Relaxed surfaces of La4AsS3 (I4/mmm)

Miller indices refer to the conventional cell with roughly a = 6.0 Å, c = 11.9 Å. A slab's termination, or an adsorbate's site, needn't be the most stable one. Unless it was free, the lattice is the bulk crystal's, which may come from another functional.

A (001) slab (3 As, 12 La and 9 S atoms), relaxed in r2SCAN+rVV10 with the first 8 atoms held:
24
Lattice="5.951 0 0 0 5.951 0 0 0 30.5137" pbc="T T F"
As 0 0 13.761
La 2.975 0 13.761
La 0 2.975 13.761
S 2.975 2.975 13.761
S 2.975 0 16.731
S 0 2.975 16.731
La 2.975 2.975 16.71
La 0 0 16.753
As 2.975 2.975 7.663
S 0 0 7.795
La 2.975 0 7.955
La 0 2.975 7.955
La 0 0 10.78
S 2.975 0 10.804
S 0 2.975 10.804
La 2.975 2.975 10.8
S 0 0 19.678
La 2.975 0 19.707
La 0 2.975 19.707
As 2.975 2.975 19.686
La 0 0 22.479
La 2.975 2.975 22.562
S 2.975 0 22.75
S 0 2.975 22.75

A (301) slab (12 As, 48 La and 36 S atoms), relaxed in r2SCAN+rVV10:
96
Lattice="5.951 0 0 0 36.1392 0 0 0 27.3794" pbc="T T F"
S 0 6.028 7.762
La 2.975 6.151 7.921
S 2.975 8.891 8.294
S 0 27.032 8.29
La 2.975 27.064 8.435
La 0 8.857 8.477
As 0 11.839 8.587
As 2.975 29.9 8.599
La 2.975 11.764 8.925
La 0 29.87 8.928
S 2.975 14.704 9.298
S 0 32.798 9.302
La 0 14.664 9.465
La 2.975 32.752 9.484
S 0 17.594 9.746
S 2.975 35.669 9.753
La 2.975 17.568 9.915
La 0 35.644 9.928
S 0 2.386 10.314
S 2.975 20.466 10.291
La 2.975 2.339 10.519
La 0 20.449 10.475
As 0 23.392 10.589
La 0 5.325 10.702
As 2.975 5.333 10.655
La 2.975 23.341 10.919
S 2.975 26.344 11.149
S 0 8.297 11.222
La 0 26.34 11.176
La 2.975 8.323 11.261
La 0 11.246 11.707
S 2.975 11.243 11.712
S 0 29.296 11.692
La 2.975 29.308 11.703
S 0 14.168 12.227
S 2.975 32.239 12.236
La 2.975 14.135 12.277
La 0 32.198 12.278
As 2.975 17.099 12.723
As 0 35.161 12.734
La 0 17.079 12.787
La 2.975 35.158 12.8
S 0 20.013 13.245
S 2.975 1.949 13.297
La 0 1.969 13.312
La 2.975 20.038 13.292
S 0 4.882 13.642
La 2.975 4.878 13.668
S 2.975 22.948 13.737
La 0 22.952 13.711
La 0 7.791 14.087
S 2.975 7.816 14.135
S 0 25.881 14.082
La 2.975 25.86 14.067
La 2.975 10.75 14.592
La 0 28.811 14.579
As 2.975 28.808 14.645
As 0 10.731 14.656
La 0 13.694 15.103
S 0 31.73 15.144
La 2.975 31.771 15.102
S 2.975 13.661 15.153
S 0 16.586 15.667
La 2.975 16.584 15.673
La 0 34.661 15.677
S 2.975 34.673 15.687
La 0 19.507 16.118
S 0 1.485 16.231
La 2.975 1.489 16.203
S 2.975 19.533 16.157
La 0 4.488 16.461
As 0 22.496 16.725
La 2.975 22.504 16.678
As 2.975 4.437 16.79
La 2.975 7.381 16.905
La 0 25.491 16.86
S 0 7.364 17.089
S 2.975 25.444 17.066
La 0 10.261 17.465
La 2.975 28.325 17.451
S 2.975 10.235 17.633
S 0 28.3 17.626
La 2.975 13.166 17.915
La 0 31.217 17.895
S 0 13.125 18.081
S 2.975 31.171 18.078
La 0 16.065 18.454
La 2.975 34.099 18.451
As 2.975 15.99 18.793
As 0 34.068 18.78
La 0 0.766 18.944
La 2.975 18.972 18.902
S 2.975 0.798 19.089
S 0 18.938 19.086
La 0 21.679 19.459
S 2.975 21.801 19.617

A (301) slab (6 As, 24 La and 18 S atoms), relaxed in r2SCAN+rVV10 with the first 20 atoms held:
48
Lattice="5.951 0 0 -2.9755 18.0696 0 0 0 26.8938" pbc="T T F"
S 0 8.3 11.244
La 2.975 8.321 11.247
La 0 11.23 11.733
S 2.975 11.23 11.733
La 2.975 14.139 12.219
S 0 14.16 12.222
La 0 17.09 12.711
As 2.975 17.09 12.711
La 0 1.971 13.204
S 2.975 1.95 13.201
S 0 4.88 13.69
La 2.975 4.88 13.69
La 0 7.789 14.175
S 2.975 7.81 14.179
As 0 10.74 14.668
La 2.975 10.74 14.668
La 0 13.691 15.161
S 2.975 13.67 15.157
S 0 16.6 15.646
La 2.975 16.6 15.646
S -0.001 6.014 7.78
La 2.975 6.138 7.932
S 2.975 8.879 8.295
La 0 8.842 8.487
As 0 11.82 8.613
La 2.975 11.742 8.932
S 2.976 14.694 9.27
La 0 14.655 9.451
S 0 17.588 9.692
La 2.976 17.568 9.89
S 0.001 2.392 10.231
La 2.977 2.344 10.434
La -0.001 5.329 10.722
As 2.975 5.334 10.674
La 2.975 1.485 16.132
S 0 1.49 16.152
La -0.001 4.471 16.485
As 2.974 4.422 16.791
La 2.976 7.368 16.954
S 0 7.352 17.15
La 0.001 10.267 17.498
S 2.976 10.227 17.678
La 2.975 13.158 17.92
S 0 13.111 18.119
La 0 16.045 18.424
As 2.975 16.028 18.749
La 0 0.794 18.88
S 2.976 0.818 19.021

A (105) slab (10 As, 40 La and 30 S atoms), relaxed in r2SCAN+rVV10:
80
Lattice="5.951 0 0 0 32.0395 0 0 0 26.6747" pbc="T T F"
S 0 2.107 7.803
La 2.975 2.105 7.973
S 2.975 8.638 8.339
S 0 24.624 8.363
La 0 8.577 8.499
La 2.975 24.56 8.522
As 0 15.48 8.837
As 2.975 31.429 8.765
La 2.975 15.329 9.11
La 0 31.499 9.074
S 0 6.01 9.461
S 2.975 21.974 9.485
La 2.975 6.072 9.666
La 0 22.073 9.732
S 0 28.744 10.04
S 2.975 12.711 10.052
La 0 12.827 10.21
La 2.975 28.825 10.2
La 0 3.292 10.517
S 2.975 3.259 10.52
S 0 19.344 10.645
La 2.975 19.355 10.717
As 0 9.939 10.994
As 2.975 25.951 11.009
La 2.975 9.945 11.063
La 0 25.982 11.068
S 0 0.535 11.678
La 2.975 0.554 11.701
La 0 16.613 11.669
S 2.975 16.564 11.665
La 0 7.188 12.244
S 2.975 7.172 12.25
S 0 23.22 12.27
La 2.975 23.218 12.275
S 0 13.832 12.849
La 2.975 13.819 12.836
La 0 29.83 12.83
S 2.975 29.831 12.846
La 2.975 4.364 13.237
As 0 4.405 13.308
As 2.975 20.428 13.367
La 0 20.468 13.438
La 0 11.013 13.839
S 2.975 11.001 13.825
S 0 27.042 13.829
La 2.975 27.042 13.845
La 0 1.615 14.4
S 2.975 1.613 14.405
La 2.975 17.645 14.431
S 0 17.66 14.425
La 2.975 8.22 15.005
S 0 8.269 15.009
La 0 24.279 14.974
S 2.975 24.298 14.996
La 0 14.888 15.611
La 2.975 30.89 15.606
As 2.975 14.894 15.681
As 0 30.921 15.666
La 0 5.478 15.958
S 2.975 5.489 16.03
La 2.975 21.54 16.157
S 0 21.574 16.155
La 2.975 12.006 16.465
La 0 28.047 16.474
S 0 12.122 16.622
S 2.975 28.128 16.634
La 2.975 2.759 16.943
La 0 18.76 17.009
S 0 2.859 17.19
S 2.975 18.822 17.213
La 0 9.504 17.564
La 2.975 25.373 17.601
As 2.975 9.352 17.837
As 0 25.443 17.909
La 0 0.273 18.152
La 2.975 16.255 18.176
S 2.975 0.208 18.312
S 0 16.195 18.336
La 0 22.728 18.702
S 2.975 22.726 18.871

A (101) slab (3 As, 12 La and 9 S atoms), relaxed in r2SCAN+rVV10 with the first 8 atoms held:
24
Lattice="5.951 0 0 -2.9755 6.6445 0 0 0 30.282" pbc="T T F"
S 0 2.647 13.141
La 2.975 2.647 13.141
La 0 5.284 14.462
S 2.975 5.303 14.471
La 0 1.315 15.801
As 2.975 1.315 15.801
S 0 3.971 17.132
La 2.975 3.99 17.141
S 0 5.388 7.783
La 2.975 5.466 7.987
S 0 1.31 9.139
La 2.975 1.188 9.329
La 0 3.942 10.439
As 2.975 3.977 10.425
La 2.975 6.641 11.832
S 0 6.599 11.857
S 0 0.006 18.432
La 0 6.623 18.475
La 0 2.66 19.807
S 2.975 2.653 19.781
La 2.975 5.389 20.975
As 0 5.279 21.288
La 2.975 1.287 22.245
S 0 1.251 22.406

A (105) slab (5 As, 20 La and 15 S atoms), relaxed in r2SCAN+rVV10 with the first 16 atoms held:
40
Lattice="5.951 0 0 -2.9755 16.0197 0 0 0 26.1426" pbc="T T F"
As 0 9.933 11.13
La 2.975 9.933 11.13
S 0 0.542 11.682
La 2.975 0.549 11.702
La 0 7.17 12.234
S 2.975 7.17 12.234
S 0 13.798 12.786
La 2.975 13.79 12.766
As 0 4.406 13.337
La 2.975 4.406 13.337
La 0 11.043 13.909
S 2.975 11.035 13.889
La 0 1.643 14.441
S 2.975 1.643 14.441
S 0 8.271 14.993
La 2.975 8.264 14.973
S 0 2.115 7.835
La 2.975 2.108 8.015
S 2.975 8.666 8.393
La 0 8.616 8.58
As 0 15.405 8.779
La 2.975 15.476 9.078
S 0 6.011 9.461
La 2.975 6.073 9.669
S 2.975 12.69 10.011
La 0 12.772 10.177
La 0 3.297 10.549
S 2.975 3.275 10.574
La 0 14.897 15.57
As 2.975 14.9 15.634
La 0 5.499 15.986
S 2.975 5.531 16.084
La 2.975 12.042 16.517
S 0 12.152 16.68
La 2.975 2.781 16.985
S 0 2.877 17.222
La 0 9.507 17.562
As 2.975 9.362 17.829
La 0 0.267 18.132
S 2.975 0.198 18.29

A (101) slab (6 As, 24 La and 18 S atoms), relaxed in r2SCAN+rVV10:
48
Lattice="5.951 0 0 0 13.2889 0 0 0 31.6027" pbc="T T F"
S 0 5.445 7.775
La 2.975 5.508 7.985
S 0 1.339 9.194
S 2.975 7.992 9.156
La 0 7.889 9.348
La 2.975 1.278 9.353
As 0 10.663 10.332
La 0 3.985 10.408
As 2.975 3.955 10.402
La 2.975 10.499 10.629
La 2.975 6.619 11.841
La 0 13.262 11.779
S 2.975 13.252 11.815
S 0 6.619 11.866
S 0 2.641 13.118
La 2.975 2.655 13.111
La 0 9.312 13.139
S 2.975 9.269 13.189
La 0 5.287 14.451
S 2.975 5.292 14.502
S 0 11.943 14.479
La 2.975 11.941 14.452
La 0 1.312 15.796
As 2.975 1.329 15.8
As 0 7.944 15.802
La 2.975 7.962 15.807
S 0 3.982 17.101
S 2.975 10.62 17.124
La 2.975 3.987 17.152
La 0 10.621 17.151
S 0 0.004 18.414
La 0 6.619 18.492
S 2.975 6.632 18.485
La 2.975 13.251 18.464
S 2.975 2.654 19.737
La 0 2.654 19.761
S 0 9.311 19.788
La 2.975 9.301 19.824
La 0 12.064 20.974
As 0 5.318 21.201
La 2.975 5.288 21.194
As 2.975 11.899 21.271
La 0 7.995 22.25
La 2.975 1.384 22.254
S 0 1.281 22.446
S 2.975 7.934 22.408
La 0 3.766 23.618
S 2.975 3.829 23.828

A (102) slab (5 As, 20 La and 15 S atoms), relaxed in r2SCAN+rVV10 with the first 16 atoms held:
40
Lattice="5.951 0 0 0 16.8178 0 0 0 26.1811" pbc="T T F"
La 0 2.07 12.024
S 2.975 2.085 12.039
La 0 6.289 12.039
S 2.975 6.289 12.039
S 2.975 10.493 12.039
La 0 14.698 12.039
As 2.975 14.698 12.039
La 0 10.508 12.054
As 0 4.183 14.142
La 2.975 4.183 14.142
S 0 8.388 14.142
La 2.975 8.373 14.127
S 0 12.592 14.142
La 2.975 12.592 14.142
S 0 16.797 14.142
La 2.975 16.812 14.157
As 2.975 2.006 7.753
S 2.975 10.627 7.841
S 2.975 6.295 7.88
La 0 6.195 8.035
La 0 10.633 8.047
La 0 2.009 8.06
S 0 4.159 9.941
La 2.975 4.187 9.887
As 0 8.41 9.862
La 2.975 8.41 9.875
S 0 12.622 9.932
S 0 16.759 9.922
La 2.975 0.096 10.033
La 2.975 12.467 10.073
La 0 2.019 16.03
La 0 6.353 16.015
La 0 10.635 16.15
La 0 14.593 16.105
S 2.975 2.079 16.209
S 2.975 6.283 16.159
S 2.975 14.742 16.255
As 2.975 10.389 16.392
La 2.975 12.666 18.08
S 0 12.688 18.292
